Relaxed structures from a DFT study of these cases:
- tetrakis(tert-butoxo)hafnium adsorbed on a full inhibitor layer of butylphosphonic acid (bound by BuPO3H2 + OH* → PC4H10O3* + H2O; 3.4 per nm²) on amorphous SiO2 with 4.1 OH per nm²
- the reaction [C4H9O3P]H* + Hf(OtBu)4 → [C4H9O3P]Hf(OtBu)3* + tBuOH (Hf(OtBu)4 = tetrakis(tert-butoxo)hafnium) at a full inhibitor layer of butylphosphonic acid (bound by BuPO3H2 + OH* → PC4H10O3* + H2O; 3.4 per nm²) on amorphous SiO2 with 4.1 OH per nm²
- the reaction O-H* + Hf(OtBu)4 → O-Hf(OtBu)3* + tBuOH (Hf(OtBu)4 = tetrakis(tert-butoxo)hafnium) at a full inhibitor layer of butylphosphonic acid (bound by BuPO3H2 + OH* → PC4H10O3* + H2O; 3.4 per nm²) on amorphous SiO2 with 4.1 OH per nm²
- tetrakis(tert-butoxo)hafnium adsorbed on a full inhibitor layer of butylphosphonic acid (bound by BuPO3H2 + OH* → PC4H10O3* + H2O; 3.4 per nm²), less one molecule per cell, on amorphous SiO2 with 4.1 OH per nm²
- the reaction O-H* + Hf(OtBu)4 → O-Hf(OtBu)3* + tBuOH (Hf(OtBu)4 = tetrakis(tert-butoxo)hafnium) at a full inhibitor layer of butylphosphonic acid (bound by BuPO3H2 + OH* → PC4H10O3* + H2O; 3.4 per nm²), less one molecule per cell, on amorphous SiO2 with 4.1 OH per nm²
- the reaction [C4H9O3P]H* + Hf(OtBu)4 → [C4H9O3P]Hf(OtBu)3* + tBuOH (Hf(OtBu)4 = tetrakis(tert-butoxo)hafnium) at a full inhibitor layer of butylphosphonic acid (bound by BuPO3H2 + OH* → PC4H10O3* + H2O; 3.4 per nm²), less one molecule per cell, on amorphous SiO2 with 4.1 OH per nm²

They can include metastable forms and reference structures, such as a clean host or a free molecule. Learned potentials proposed many of the starting structures, and made any amorphous part.

A slab (C32H84HfO72P4Si29), relaxed in r2SCAN+rVV10 with the first 34 atoms held:
222
Lattice="12.0481 0 0 -0.1842 12.0409 0 0 0 35" pbc="T T F"
H 6.495 8.504 6
H 1.397 2.37 6.221
H 5.891 4.253 6.189
H 11.44 11.547 6.236
O 0.269 11.591 6.618
O 0.771 2.226 6.933
O 8.161 3.645 7.092
H 10.633 4.226 7.212
Si 6.606 3.958 7.436
Si 6.571 8.685 7.449
Si 0.771 0.764 7.654
O 7.192 10.182 7.743
H 2.94 4.14 7.884
Si 9.444 3.98 8.027
O 5.941 2.668 8.147
O 7.549 7.546 8.092
O 5.076 8.57 8.086
O 2.237 0.405 8.21
O 6.488 5.182 8.481
O 9.145 0.083 8.704
O 11.695 0.874 8.784
O 9.067 5.368 8.81
O 3.884 10.753 8.875
O 9.703 2.679 8.951
Si 7.654 6.183 8.968
Si 7.948 10.878 9.001
Si 3.326 0.06 9.346
Si 10.2 1.178 9.301
Si 4.285 9.267 9.312
O 8.806 9.659 9.647
O 2.968 8.441 9.835
O 6.863 11.426 10.101
O 5.329 9.28 10.562
O 2.308 11.819 10.685
Si 3.012 4.297 9.33
O 3.009 5.892 9.472
O 4.47 1.165 9.66
Si 5.362 2.516 9.665
O 4.381 3.748 9.99
O 1.802 3.595 10.15
O 7.328 6.456 10.523
Si 2.852 7.026 10.579
O 6.527 2.628 10.8
O 10.353 1.109 10.901
Si 9.196 9.48 11.212
O 1.403 6.799 11.285
O 10.68 10.029 11.448
O 11.73 3.301 11.55
O 4.136 7.034 11.585
Si 1.298 3.317 11.667
O 9.033 7.971 11.741
Si 7.098 11.495 11.71
O 9.035 3.177 11.779
Si 10.456 2.379 11.915
Si 4.992 8.392 11.924
O 7.965 0.865 12.033
Si 7.601 2.436 12
Si 7.695 7.075 11.963
Si 2.016 0.296 12.136
O 8.169 10.358 12.106
O 1.964 1.929 12.213
O 0.331 11.821 12.347
O 6.444 7.974 12.499
O 1.712 4.582 12.638
Si 1.157 6.116 12.74
O 5.864 11.347 12.745
Si 11.433 10.599 12.753
O 4.013 9.249 12.882
O 8.043 5.932 13.033
O 11.69 6.119 13.344
O 0.256 9.341 13.271
O 2.761 11.619 13.254
O 10.779 1.809 13.38
O 7.06 2.756 13.5
O 1.924 7.169 13.732
O 10.365 11.211 13.832
H 4.482 5.374 13.935
Si 3.378 10.286 13.955
O 5.169 5.999 14.198
Si 1.134 8.482 14.325
H 7.917 10.233 14.349
Si 10.314 0.685 14.423
Si 5.954 11.303 14.406
Si 8.538 5.62 14.536
O 9.191 4.16 14.582
O 8.776 0.984 14.768
Si 7.416 1.867 14.831
Si 11.297 6.482 14.9
O 2.263 9.504 14.856
O 7.124 10.303 14.89
O 6.247 0.765 14.974
O 9.699 6.681 15.019
O 4.55 10.73 14.957
O 0.038 7.846 15.348
H 9.582 3.901 15.475
O 7.261 5.853 15.547
O 11.264 0.836 15.727
P 5.69 5.737 15.681
O 11.899 5.312 15.854
H 3.205 7.2 15.876
H 11.448 10.262 16.043
H 5.529 8.069 16.138
O 7.447 2.808 16.151
O 5.177 4.466 16.226
C 5.2 7.156 16.647
O 10.233 3.686 16.871
C 3.679 7.14 16.858
H 0.843 10.764 16.931
O 0.725 3.321 16.996
P 11.578 4.305 17.039
C 11.807 10.632 17.008
P 11.268 0.223 17.202
H 5.176 3.068 17.268
H 3.388 6.173 17.281
H 0.48 2.414 17.425
H 3.544 9.226 17.409
H 5.742 7.104 17.596
H 2.07 8.31 17.638
O 9.62 11.948 17.573
P 7.165 2.54 17.688
H 7.61 10.111 17.686
H 9.081 0.598 17.824
O 5.608 2.349 17.789
C 3.158 8.262 17.756
H 11.861 8.653 17.806
O -0.018 1.158 18.074
H 10.36 9.499 18.127
H 5.954 9.602 18.07
C 11.448 9.623 18.1
O 7.884 1.354 18.209
H 8.533 4.402 18.165
H 6.811 4.785 18.337
H 6.462 11.278 18.346
C 6.783 10.238 18.387
H 0.609 5.817 18.507
H 2.504 0.688 18.567
C 7.581 4.042 18.559
C 11.718 5.254 18.553
H 10.9 5.984 18.589
H 4.244 0.422 18.814
C 3.251 0.238 19.225
C 3.492 8.055 19.227
H 8.485 8.224 19.211
H 2.9 11.199 19.252
H 4.566 8.099 19.415
H 0.992 10.202 19.406
C -0.08 9.996 19.479
H 3.124 7.086 19.577
H 6.815 7.76 19.577
H 0.444 3.585 19.673
H 9.21 10.677 19.721
H 10.76 3.775 19.806
C 11.701 4.335 19.779
C 7.2 9.872 19.807
H 11.51 10.933 19.811
C 7.637 8.413 19.876
H 3.04 8.828 19.854
H 2.791 2.854 20.001
C 7.676 3.787 20.067
H 4.498 2.446 20.224
H 0.187 7.977 20.211
H 8.494 3.085 20.258
C 8.307 10.783 20.321
H 7.99 11.826 20.266
H 6.764 3.299 20.431
H 8.762 5.608 20.408
C 11.724 8.899 20.503
C 3.151 0.812 20.635
H 0.99 1.024 20.606
C 3.495 2.299 20.628
H 10.658 8.673 20.594
H 7.039 5.74 20.685
O 6.07 10.022 20.651
C 7.9 5.082 20.837
H 7.926 8.147 20.895
H 0.743 5.71 21.024
C 11.895 5.083 21.092
C 1.768 0.586 21.236
H 11.055 5.768 21.254
H 1.392 11.557 21.331
H 8.537 10.535 21.36
O 4.096 0.147 21.455
H 0.044 9.181 21.491
H 3.455 2.701 21.643
H 4.825 7.201 21.676
H 2.36 7.651 22.023
Hf 5.093 10.819 22.098
H 1.717 1.03 22.233
H 0.884 3.516 22.165
H 11.182 3.446 22.328
C -0.014 4.128 22.27
C 8.116 4.86 22.326
H 8.169 1.424 22.354
H 8.983 4.222 22.506
H 7.249 4.373 22.778
H 8.279 5.805 22.849
C 4.96 7.171 22.759
H 5.973 7.511 22.986
O 4.097 9.395 22.952
H 5.856 2.126 23.055
H 4.858 6.137 23.096
C 2.517 7.621 23.103
H 0.051 4.666 23.217
H 9.078 0.259 23.329
O 6.344 11.626 23.322
C 8.376 1.092 23.374
C 3.934 8.078 23.438
H 2.341 6.601 23.452
H 1.788 8.282 23.575
H 8.846 1.915 23.918
C 7.083 0.659 24.059
C 6.079 1.808 24.077
H 5.146 1.486 24.544
H 6.471 2.662 24.633
C 4.151 8.097 24.948
H 5.157 8.455 25.176
H 4.029 7.101 25.377
H 3.432 8.77 25.419
H 7.873 11.362 25.442
C 7.363 0.162 25.473
H 6.252 11.868 25.942
H 7.8 0.952 26.087

A slab (C32H84HfO72P4Si29), relaxed in r2SCAN+rVV10 with the first 34 atoms held:
222
Lattice="12.0481 0 0 -0.1842 12.0409 0 0 0 35" pbc="T T F"
H 6.495 8.504 6
H 1.397 2.37 6.221
H 5.891 4.253 6.189
H 11.44 11.547 6.236
O 0.269 11.591 6.618
O 0.771 2.226 6.933
O 8.161 3.645 7.092
H 10.633 4.226 7.212
Si 6.606 3.958 7.436
Si 6.571 8.685 7.449
Si 0.771 0.764 7.654
O 7.192 10.182 7.743
H 2.94 4.14 7.884
Si 9.444 3.98 8.027
O 5.941 2.668 8.147
O 7.549 7.546 8.092
O 5.076 8.57 8.086
O 2.237 0.405 8.21
O 6.488 5.182 8.481
O 9.145 0.083 8.704
O 11.695 0.874 8.784
O 9.067 5.368 8.81
O 3.884 10.753 8.875
O 9.703 2.679 8.951
Si 7.654 6.183 8.968
Si 7.948 10.878 9.001
Si 3.326 0.06 9.346
Si 10.2 1.178 9.301
Si 4.285 9.267 9.312
O 8.806 9.659 9.647
O 2.968 8.441 9.835
O 6.863 11.426 10.101
O 5.329 9.28 10.562
O 2.308 11.819 10.685
Si 3 4.298 9.332
O 2.981 5.891 9.493
O 4.467 1.17 9.662
Si 5.358 2.523 9.664
O 4.371 3.754 9.99
O 1.795 3.588 10.153
O 7.308 6.47 10.511
Si 2.84 7.036 10.593
O 6.519 2.662 10.798
O 10.347 1.098 10.899
Si 9.215 9.485 11.206
O 1.402 6.82 11.323
O 10.708 10.013 11.44
O 11.732 3.286 11.562
O 4.131 7.045 11.591
Si 1.298 3.309 11.672
O 9.047 7.971 11.713
Si 7.114 11.477 11.724
O 9.043 3.175 11.754
Si 10.453 2.365 11.914
Si 7.716 7.075 11.944
Si 5.008 8.397 11.931
O 7.927 0.877 12.012
Si 7.604 2.45 11.985
Si 2.008 0.295 12.13
O 8.215 10.377 12.094
O 1.978 1.93 12.221
O 0.313 11.844 12.308
O 6.459 7.96 12.505
O 1.704 4.581 12.641
Si 11.461 10.593 12.739
Si 1.137 6.11 12.763
O 5.92 11.274 12.806
O 8.145 5.895 12.942
O 4.03 9.235 12.914
H 4.642 5.159 13.133
O 0.335 9.355 13.225
O 2.719 11.584 13.252
O 10.76 1.783 13.377
O 11.663 6.115 13.352
O 7.103 2.786 13.494
O 5.444 5.532 13.518
O 1.897 7.134 13.791
O 10.441 11.185 13.867
Si 3.359 10.273 13.971
Si 1.12 8.481 14.334
Si 10.281 0.648 14.403
Si 8.539 5.537 14.457
Si 5.925 11.335 14.463
O 9.234 4.099 14.568
O 8.725 0.9 14.685
Si 7.419 1.853 14.801
O 6.177 0.834 14.942
Si 11.244 6.506 14.896
O 2.27 9.467 14.891
O 9.636 6.627 15.02
O 7.114 10.42 15.043
O 4.495 10.782 14.973
P 5.604 5.279 15.073
O 7.121 5.659 15.319
H 3.734 6.666 15.32
O -0.049 7.901 15.314
O 5.21 3.897 15.432
H 9.594 3.901 15.49
O 11.138 0.907 15.763
O 11.878 5.377 15.886
C 4.607 6.479 15.954
H 5.15 7.426 16.035
H 7.22 10.417 16.008
H 11.637 10.372 16.086
O 7.599 2.665 16.207
H 7.616 8.422 16.436
H 5.269 3.103 16.708
H 0.977 11.205 16.783
O 10.15 3.845 16.944
H 9.05 9.342 16.933
C -0.034 10.845 16.998
P 11.223 0.289 17.22
P 11.466 4.506 17.152
H 3.682 4.962 17.164
C 8.34 8.572 17.24
O 0.621 3.543 17.331
C 4.164 5.932 17.314
H 8.881 7.63 17.361
O 5.5 2.542 17.526
H 2.285 6.959 17.46
H 3.741 0.94 17.643
H 0.32 2.612 17.646
O 9.621 11.787 17.589
P 7.034 2.355 17.651
H 9.035 0.332 17.804
H 5.041 5.745 17.943
H 5.81 7.995 18.039
H 0.813 9.141 17.972
O 7.431 0.977 18.104
O 11.807 1.301 18.137
H 7.74 4.56 18.125
C 3.196 6.84 18.062
H 11.117 9.227 18.102
C -0.021 9.831 18.148
H 3.62 7.843 18.181
H 2.143 0.703 18.377
H 10.591 6.299 18.424
O 7.056 10.248 18.409
H 3.144 11.415 18.36
C 3.203 0.458 18.458
C 11.455 5.635 18.544
H 0.304 6.259 18.496
C 7.649 8.959 18.544
C 7.689 3.634 18.708
C 6.55 7.944 18.837
H 8.72 3.35 18.93
H 6.948 6.926 18.879
H 3.94 2.994 19.168
H 2.428 5.249 19.319
C 2.866 6.246 19.424
H 9.444 9.737 19.442
C 0.117 10.456 19.528
H 0.945 11.163 19.522
H 5.878 4.22 19.721
C 8.684 8.987 19.667
H 11.268 11.046 19.747
O 5.153 0.665 19.823
C 3.763 0.927 19.8
H 9.172 8.014 19.779
H 6.056 8.175 19.78
Hf 6.557 11.574 19.844
H 10.512 4.225 19.873
C 11.387 4.879 19.873
C 3.51 2.423 19.987
H 2.433 2.613 20.018
C 6.861 3.814 19.982
H 0.21 4.22 19.957
H 3.774 6.141 20.024
H 2.17 6.869 19.987
H 10.769 0.967 20.439
H 6.665 2.84 20.444
H 1.242 8.853 20.445
H 7.786 5.688 20.528
H 8.217 9.242 20.618
C 0.328 9.426 20.623
H 11.541 8.723 20.669
O 8.23 0.332 20.792
H 9.813 2.411 20.758
H 3.044 11.142 20.819
H 3.95 2.764 20.928
C 3.106 0.176 20.954
H 2.04 0.406 21.017
C 7.539 4.727 20.995
H 10.429 6.426 21.02
C 11.329 5.803 21.083
H 0.131 6.491 21.05
C 10.242 1.519 21.217
H 4.363 8.229 21.163
O 5.982 10.284 21.178
H 8.495 4.283 21.294
H 0.421 9.898 21.603
H 9.986 10.834 21.689
C 9.124 0.68 21.826
H 3.578 0.464 21.895
H 6.797 7.816 21.86
H 3.468 9.548 21.932
H 10.962 1.834 21.975
H 5.752 5.49 21.956
C 4.283 8.837 22.066
C 6.666 4.953 22.221
C 5.602 9.564 22.333
H 7.973 2.402 22.427
C 11.34 5.042 22.401
H 0.196 4.435 22.492
H 10.485 4.367 22.478
C 9.51 11.451 22.452
H 6.368 4.001 22.667
C 6.681 8.535 22.671
H 7.642 9.024 22.839
C 8.37 1.492 22.876
H 4.029 8.181 22.901
H 8.71 10.872 22.916
H 7.184 5.535 22.983
H 4.728 11.319 23.239
H 10.252 11.693 23.217
H 7.534 0.914 23.274
H 11.306 5.724 23.251
C 5.441 10.537 23.498
H 6.413 7.986 23.576
H 9.026 1.772 23.703
H 6.399 11.003 23.733
H 5.084 10.02 24.392

A slab (C16H48O68P4Si29), relaxed in r2SCAN+rVV10 with the first 34 atoms held:
165
Lattice="12.0481 0 0 -0.1842 12.0409 0 0 0 30" pbc="T T F"
H 6.495 8.504 6
H 1.397 2.37 6.221
H 5.891 4.253 6.189
H 11.44 11.547 6.236
O 0.269 11.591 6.618
O 0.771 2.226 6.933
O 8.161 3.645 7.092
H 10.633 4.226 7.212
Si 6.606 3.958 7.436
Si 6.571 8.685 7.449
Si 0.771 0.764 7.654
O 7.192 10.182 7.744
H 2.94 4.14 7.884
Si 9.444 3.98 8.027
O 5.941 2.668 8.148
O 7.549 7.546 8.092
O 5.076 8.57 8.086
O 2.237 0.405 8.21
O 6.488 5.182 8.481
O 9.145 0.083 8.704
O 11.695 0.874 8.784
O 9.067 5.368 8.81
O 3.884 10.753 8.875
O 9.703 2.679 8.951
Si 7.654 6.183 8.968
Si 7.948 10.878 9.001
Si 3.326 0.06 9.346
Si 10.2 1.178 9.301
Si 4.285 9.267 9.312
O 8.806 9.659 9.647
O 2.968 8.441 9.835
O 6.863 11.426 10.101
O 5.329 9.28 10.562
O 2.308 11.819 10.685
Si 3.009 4.294 9.329
O 3.016 5.891 9.463
O 4.471 1.163 9.657
Si 5.359 2.516 9.662
O 4.378 3.746 9.987
O 1.798 3.595 10.147
O 7.313 6.461 10.521
Si 2.847 7.021 10.571
O 6.533 2.627 10.781
O 10.343 1.104 10.901
Si 9.174 9.486 11.224
O 1.405 6.802 11.275
O 11.723 3.29 11.539
O 10.652 10.023 11.502
O 4.128 7.034 11.586
Si 1.291 3.317 11.666
Si 7.082 11.506 11.708
O 9.03 3.181 11.763
O 8.995 7.977 11.755
Si 10.447 2.378 11.913
Si 4.966 8.403 11.915
O 7.953 0.872 12.039
Si 7.595 2.446 11.991
Si 7.679 7.06 11.967
Si 1.993 0.292 12.132
O 8.135 10.355 12.109
O 1.95 1.924 12.208
O 0.302 11.825 12.338
O 6.38 7.895 12.54
O 1.692 4.582 12.629
Si 1.165 6.121 12.734
O 5.831 11.36 12.721
Si 11.408 10.617 12.798
O 3.996 9.252 12.882
O 8.002 5.913 13.037
O 11.684 6.153 13.296
O 0.241 9.374 13.336
O 2.715 11.599 13.26
O 10.751 1.823 13.388
O 7.042 2.789 13.473
H 5.375 6.16 13.627
O 1.918 7.181 13.726
O 10.349 11.248 13.879
Si 3.354 10.281 13.966
O 5.079 5.595 14.353
Si 1.125 8.474 14.352
Si 5.921 11.342 14.382
Si 10.265 0.728 14.452
Si 8.537 5.611 14.539
H 7.959 10.398 14.45
O 9.179 4.148 14.589
O 8.716 1.011 14.768
Si 7.361 1.908 14.817
O 6.185 0.809 14.925
Si 11.296 6.466 14.859
O 2.272 9.479 14.889
O 7.098 10.353 14.877
O 4.535 10.742 14.943
O 9.702 6.684 14.974
O 0.037 7.813 15.368
H 5.813 8.263 15.432
H 9.56 3.909 15.495
O 7.297 5.874 15.568
O 11.869 5.227 15.74
O 11.154 0.927 15.788
P 5.72 5.91 15.769
O 7.332 2.856 16.126
C 5.393 7.61 16.203
H 4.306 7.738 16.195
H 11.17 10.166 16.439
H 0.67 11.005 16.359
O 5.23 4.944 16.765
O 10.17 3.758 16.91
C 11.865 10.788 17.01
P 11.483 4.441 17.075
P 11.209 0.309 17.262
O 0.636 3.508 17.332
H 6.094 10.092 17.27
H 5.146 3.352 17.416
H 7.057 7.826 17.561
C 5.97 7.968 17.578
P 7.062 2.532 17.67
H 0.355 2.564 17.663
O 9.588 11.936 17.66
H 9.001 0.542 17.842
O 5.5 2.506 17.792
H 7.73 4.796 17.849
H 0.468 9.008 17.994
C 5.659 9.401 17.996
H 4.575 9.559 17.965
H 2.34 10.682 18.027
O 7.666 1.242 18.082
O 11.917 1.268 18.148
H 10.633 6.382 18.119
H 0.345 6.306 18.201
C 11.479 5.717 18.333
H 5.573 7.271 18.324
C 0.303 10.057 18.265
C 7.676 3.966 18.556
H 8.701 3.723 18.836
C 1.596 10.633 18.831
H 11.568 10.056 19.031
H 1.428 11.663 19.154
H 7.278 9.588 19.423
C 6.194 9.722 19.384
H 5.822 4.599 19.454
H 2.349 8.774 19.66
H 5.985 10.757 19.656
C 6.84 4.361 19.772
C 11.397 5.181 19.761
H 7.556 6.384 19.76
H 10.523 4.53 19.867
H 0.224 4.557 19.962
C 2.142 9.799 19.981
H 5.748 9.069 20.14
H 3.07 10.218 20.372
H 6.762 3.521 20.471
C 7.444 5.568 20.482
H 10.434 6.923 20.572
H 0.135 6.968 20.658
H 8.456 5.319 20.822
C 11.317 6.309 20.784
H 1.425 9.749 20.805
H 5.598 6.31 21.338
C 6.606 6.039 21.661
H 7.047 6.912 22.143
C 11.26 5.796 22.215
H 10.388 5.157 22.369
H 6.51 5.253 22.414
H 0.098 5.206 22.454
H 11.202 6.617 22.931

A slab (C16H48O68P4Si29), relaxed in r2SCAN+rVV10 with the first 34 atoms held:
165
Lattice="12.0481 0 0 -0.1842 12.0409 0 0 0 30" pbc="T T F"
H 6.495 8.504 6
H 1.397 2.37 6.221
H 5.891 4.253 6.189
H 11.44 11.547 6.236
O 0.269 11.591 6.618
O 0.771 2.226 6.933
O 8.161 3.645 7.092
H 10.633 4.226 7.212
Si 6.606 3.958 7.436
Si 6.571 8.685 7.449
Si 0.771 0.764 7.654
O 7.192 10.182 7.744
H 2.94 4.14 7.884
Si 9.444 3.98 8.027
O 5.941 2.668 8.148
O 7.549 7.546 8.092
O 5.076 8.57 8.086
O 2.237 0.405 8.21
O 6.488 5.182 8.481
O 9.145 0.083 8.704
O 11.695 0.874 8.784
O 9.067 5.368 8.81
O 3.884 10.753 8.875
O 9.703 2.679 8.951
Si 7.654 6.183 8.968
Si 7.948 10.878 9.001
Si 3.326 0.06 9.346
Si 10.2 1.178 9.301
Si 4.285 9.267 9.312
O 8.806 9.659 9.647
O 2.968 8.441 9.835
O 6.863 11.426 10.101
O 5.329 9.28 10.562
O 2.308 11.819 10.685
Si 3.01 4.295 9.33
O 3.008 5.891 9.461
O 4.469 1.165 9.659
Si 5.36 2.516 9.662
O 4.378 3.746 9.991
O 1.801 3.595 10.155
O 7.317 6.46 10.518
Si 2.858 7.022 10.571
O 6.532 2.628 10.786
O 10.351 1.106 10.902
Si 9.188 9.483 11.218
O 1.415 6.798 11.283
O 10.669 10.029 11.483
O 11.732 3.289 11.559
O 4.143 7.028 11.572
Si 1.299 3.312 11.672
O 9.024 7.972 11.736
Si 7.092 11.496 11.709
O 9.035 3.174 11.771
Si 10.453 2.373 11.92
Si 4.994 8.383 11.92
O 7.956 0.868 12.036
Si 7.599 2.44 11.991
Si 7.695 7.065 11.96
Si 2.006 0.287 12.136
O 8.159 10.359 12.108
O 1.967 1.923 12.218
O 0.315 11.825 12.349
O 6.436 7.949 12.514
O 1.713 4.578 12.642
Si 1.164 6.117 12.735
O 5.85 11.347 12.734
Si 11.422 10.607 12.785
O 4.014 9.233 12.887
O 8.072 5.91 13.002
O 11.685 6.143 13.303
O 0.258 9.359 13.309
O 2.735 11.589 13.255
O 10.761 1.806 13.391
O 7.044 2.774 13.48
O 1.922 7.162 13.74
H 4.516 5.045 13.92
O 10.365 11.226 13.875
O 5.254 5.656 14.032
Si 3.369 10.266 13.959
Si 1.13 8.47 14.345
Si 10.282 0.704 14.45
Si 5.931 11.324 14.394
Si 8.55 5.586 14.508
H 7.955 10.352 14.475
O 9.201 4.125 14.566
O 8.733 0.991 14.768
Si 7.38 1.889 14.818
O 6.203 0.793 14.941
Si 11.299 6.464 14.867
O 2.276 9.474 14.882
O 7.096 10.329 14.906
O 4.538 10.735 14.948
O 9.703 6.651 15.004
O 0.029 7.823 15.358
H 5.752 8.173 15.394
H 9.586 3.89 15.468
O 7.264 5.816 15.497
P 5.683 5.805 15.559
O 11.175 0.89 15.786
O 11.91 5.246 15.756
H 4.182 7.565 15.936
O 7.366 2.843 16.125
C 5.265 7.461 16.068
O 5.102 4.758 16.42
H 11.215 10.181 16.364
H 0.738 10.973 16.5
O 10.214 3.733 16.88
P 11.54 4.39 17.047
C 11.857 10.756 17.039
O 0.69 3.431 17.211
P 11.22 0.29 17.266
H 5.123 3.248 17.304
H 5.672 9.874 17.403
C 5.657 7.727 17.524
H 0.405 2.506 17.592
H 6.745 7.646 17.63
P 7.074 2.556 17.668
O 9.594 11.941 17.669
O 5.509 2.462 17.762
H 9.031 0.569 17.868
H 4.123 9.193 17.856
H 7.028 4.874 18.026
H 0.359 8.928 17.988
C 5.204 9.097 18.013
O 11.94 1.253 18.14
O 7.733 1.321 18.151
H 10.78 6.304 18.216
H 5.22 6.949 18.16
H 8.626 4.19 18.332
H 0.481 6.1 18.344
C 0.112 9.949 18.303
C 11.573 5.568 18.395
C 7.559 4.051 18.512
H 2.135 10.648 18.476
H 11.259 9.869 18.92
C 1.267 10.506 19.13
C 5.539 9.317 19.481
H 1.006 11.498 19.505
H 6.618 9.26 19.647
H 10.452 4.357 19.789
C 11.399 4.906 19.762
H 5.206 10.298 19.821
H 0.138 4.16 19.909
H 1.947 8.601 19.911
C 7.227 4.014 20.004
H 6.175 3.745 20.145
H 5.062 8.561 20.11
H 6.915 6.135 20.152
C 1.637 9.583 20.281
H 7.816 3.232 20.494
H 8.546 5.629 20.53
C 7.493 5.361 20.668
H 10.672 6.69 20.72
C 11.434 5.922 20.898
H 0.349 6.444 20.884
H 2.459 9.989 20.872
H 0.787 9.429 20.951
C 7.146 5.361 22.15
H 10.245 4.765 22.29
H 6.087 5.144 22.302
C 11.21 5.276 22.257
H -0.065 4.534 22.47
H 7.359 6.326 22.611
H 7.716 4.599 22.687
H 11.224 6.015 23.06
